Relaxed surfaces of Pd6CdZn3 (P21/m)

Miller indices refer to the conventional cell with roughly a = 8.2 Å, b = 4.2 Å, c = 9.0 Å, beta = 97.2°. A slab's termination, or an adsorbate's site, needn't be the most stable one. Unless it was free, the lattice is the bulk crystal's, which may come from another functional.

A (31-1) slab with Pd14Zn6 beyond the crystal's formula (Cd8Pd62Zn30), relaxed in r2SCAN:
100
Lattice="9.8509 0 0 -3.674 13.4165 0 0 0 23.6018" pbc="T T F"
Zn 1.389 6.707 7.249
Cd 8.279 0.005 7.278
Pd 8.3 2.883 7.289
Pd 1.061 4.179 7.288
Zn -1.229 5.406 7.284
Pd 3.67 5.485 7.276
Zn 4.069 7.987 7.28
Zn 6.718 9.294 7.283
Pd 0.94 1.371 7.428
Pd 5.819 1.382 7.407
Pd 3.443 2.714 7.421
Pd 6.386 6.686 7.422
Zn -0.412 10.707 7.401
Pd 2.017 12.003 7.392
Zn 5.857 4.015 7.538
Pd -0.895 7.979 7.506
Pd 1.754 9.24 7.481
Pd 4.413 10.544 7.451
Pd -2.8 11.867 7.49
Pd -0.353 13.338 7.512
Pd 0.189 5.883 9.42
Pd 2.783 7.203 9.423
Pd 5.436 8.516 9.404
Zn 4.924 0.258 9.523
Pd 7.54 4.477 9.497
Pd -1.782 9.783 9.493
Zn 3.139 9.767 9.527
Zn 5.779 11.046 9.542
Pd 7.438 1.637 9.577
Cd 0.051 2.977 9.574
Cd 2.689 4.342 9.561
Pd 5.141 5.708 9.617
Zn 0.487 8.44 9.579
Zn -1.42 12.367 9.579
Pd 9.799 0.166 9.697
Pd 2.542 1.495 9.734
Zn 7.631 7.089 9.687
Pd 0.829 11.013 9.682
Pd 3.478 12.308 9.672
Pd 5.054 2.885 9.758
Pd 1.923 8.908 11.638
Zn 6.695 3.322 11.73
Pd -0.592 7.476 11.7
Pd 4.526 10.219 11.658
Pd -2.697 11.524 11.652
Zn 1.327 0.632 11.825
Zn 3.938 1.935 11.83
Pd -0.711 4.662 11.793
Cd 1.762 6.033 11.842
Cd 4.414 7.384 11.759
Pd 6.887 8.755 11.809
Zn 2.239 11.482 11.772
Pd -0.036 12.776 11.75
Zn 4.85 12.785 11.776
Pd 6.213 0.641 11.851
Pd 1.651 3.197 11.944
Pd 6.769 5.941 11.902
Zn -0.518 10.095 11.872
Pd 8.874 1.892 11.95
Pd 4.254 4.508 11.964
Pd 1.123 10.531 13.844
Pd 2.699 1.109 13.929
Pd 5.348 2.404 13.92
Zn -1.454 6.328 13.915
Pd 3.635 11.921 13.868
Pd -3.622 13.251 13.905
Zn 7.597 1.049 14.023
Zn 5.69 4.977 14.022
Pd 1.036 7.708 13.985
Cd 3.488 9.074 14.04
Cd 6.126 10.44 14.028
Pd -1.261 11.779 14.025
Zn 0.398 2.371 14.06
Zn 3.038 3.649 14.075
Pd 7.959 3.634 14.109
Pd -1.363 8.939 14.104
Zn 1.253 13.158 14.079
Pd 0.741 4.9 14.198
Pd 3.394 6.214 14.179
Pd 5.988 7.533 14.181
Pd 6.53 0.078 16.09
Pd 8.977 1.55 16.112
Pd 4.423 4.177 16.121
Pd 7.072 5.438 16.096
Zn 0.32 9.402 16.063
Pd 4.16 1.414 16.21
Zn 6.589 2.709 16.201
Pd 1.764 2.873 16.151
Pd -0.209 6.731 16.179
Pd 2.734 10.703 16.181
Pd 0.358 12.035 16.195
Pd 5.237 12.046 16.174
Zn -0.541 4.122 16.319
Zn 2.108 5.43 16.321
Pd 2.507 7.932 16.326
Zn 7.406 8.011 16.318
Pd 5.116 9.238 16.314
Pd -2.123 10.533 16.313
Cd -2.103 13.412 16.324
Zn 4.788 6.709 16.353

A (31-1) slab with Zn4 beyond the crystal's formula (Cd10Pd60Zn34), relaxed in r2SCAN:
104
Lattice="9.8509 0 0 -3.674 13.4165 0 0 0 27.7569" pbc="T T F"
Zn -1.879 13.102 7.561
Zn 0.01 9.458 7.758
Pd 2.752 1.107 9.341
Zn 0.435 2.317 9.306
Zn 3.089 3.601 9.334
Zn 5.717 4.872 9.34
Pd 1.027 7.616 9.337
Cd 3.587 8.933 9.304
Cd 6.232 10.386 9.264
Pd -1.088 11.625 9.345
Zn 7.636 0.982 9.356
Zn -1.417 6.236 9.43
Pd 3.735 11.84 9.429
Pd -3.588 13.201 9.356
Pd 5.418 2.288 9.505
Pd 0.776 4.847 9.53
Pd 3.406 6.127 9.508
Pd 7.981 3.568 9.57
Pd 6.031 7.437 9.561
Pd 1.324 10.433 9.552
Zn 1.251 13.056 9.59
Pd -1.369 8.826 9.676
Pd 9.061 1.508 11.491
Pd 1.8 2.805 11.491
Pd 4.435 4.12 11.477
Pd 7.062 5.38 11.545
Pd 6.557 0.09 11.576
Zn -0.495 4.07 11.637
Zn 2.125 5.384 11.591
Zn 4.75 6.653 11.604
Zn 0.273 9.316 11.628
Cd -1.94 13.359 11.618
Pd 4.165 1.322 11.704
Pd -0.181 6.66 11.701
Pd 2.465 7.934 11.713
Zn 7.383 7.944 11.713
Pd 5.135 9.233 11.707
Pd 2.806 10.681 11.743
Cd 5.263 12.064 11.714
Zn 6.643 2.695 11.765
Pd -2.127 10.538 11.799
Pd 0.404 11.925 11.819
Pd 0.919 4.526 13.705
Pd 3.511 5.835 13.719
Pd 6.108 7.127 13.716
Cd 3.416 3 13.844
Pd 8.263 3.1 13.763
Zn 1.231 7.084 13.834
Pd -1.028 8.405 13.803
Zn 3.855 8.417 13.835
Zn 2.039 12.353 13.831
Pd 8.153 0.292 13.89
Cd 0.776 1.649 13.913
Pd 5.889 4.356 13.867
Zn -1.521 5.712 13.926
Zn 6.513 9.648 13.922
Zn -0.713 10.981 13.923
Pd 5.779 1.548 13.994
Pd 1.545 9.66 13.954
Pd 4.26 10.938 14.041
Pd -2.994 12.23 14.038
Pd 3.273 0.123 14.051
Pd 0.114 6.141 15.938
Zn 7.4 1.953 15.992
Cd 5.106 6.001 16.043
Pd 7.562 7.384 16.014
Pd 2.645 7.527 15.958
Pd -1.948 10.131 16.044
Zn 2.985 10.121 16.044
Zn 4.687 0.578 16.12
Pd 0.027 3.327 16.053
Cd 2.457 4.706 16.139
Zn 0.245 8.749 16.129
Pd 5.234 8.832 16.05
Pd 0.699 11.405 16.056
Pd 7.485 4.559 16.181
Zn 5.618 11.412 16.152
Zn -1.608 12.681 16.166
Pd 3.306 12.685 16.212
Pd 9.608 0.528 16.28
Pd 2.392 1.843 16.266
Pd 4.981 3.141 16.266
Pd 1.886 9.239 18.081
Pd 6.061 1.081 18.186
Zn -0.733 5.009 18.167
Pd -0.806 7.632 18.205
Pd 4.338 10.628 18.196
Pd -2.889 11.938 18.249
Pd -0.258 13.218 18.227
Pd 8.624 2.361 18.252
Pd 6.633 6.225 18.328
Zn 1.934 11.829 18.327
Zn 1.103 1.048 18.423
Pd 1.439 3.542 18.416
Zn 6.407 3.666 18.401
Pd 4.105 4.864 18.401
Pd 1.606 6.44 18.412
Pd -0.51 10.449 18.42
Zn 4.652 13.193 18.417
Zn 3.756 2.331 18.451
Cd 4.137 7.679 18.493
Cd 6.781 9.132 18.453
Zn 0.507 8.607 19.998
Zn 2.397 4.963 20.196
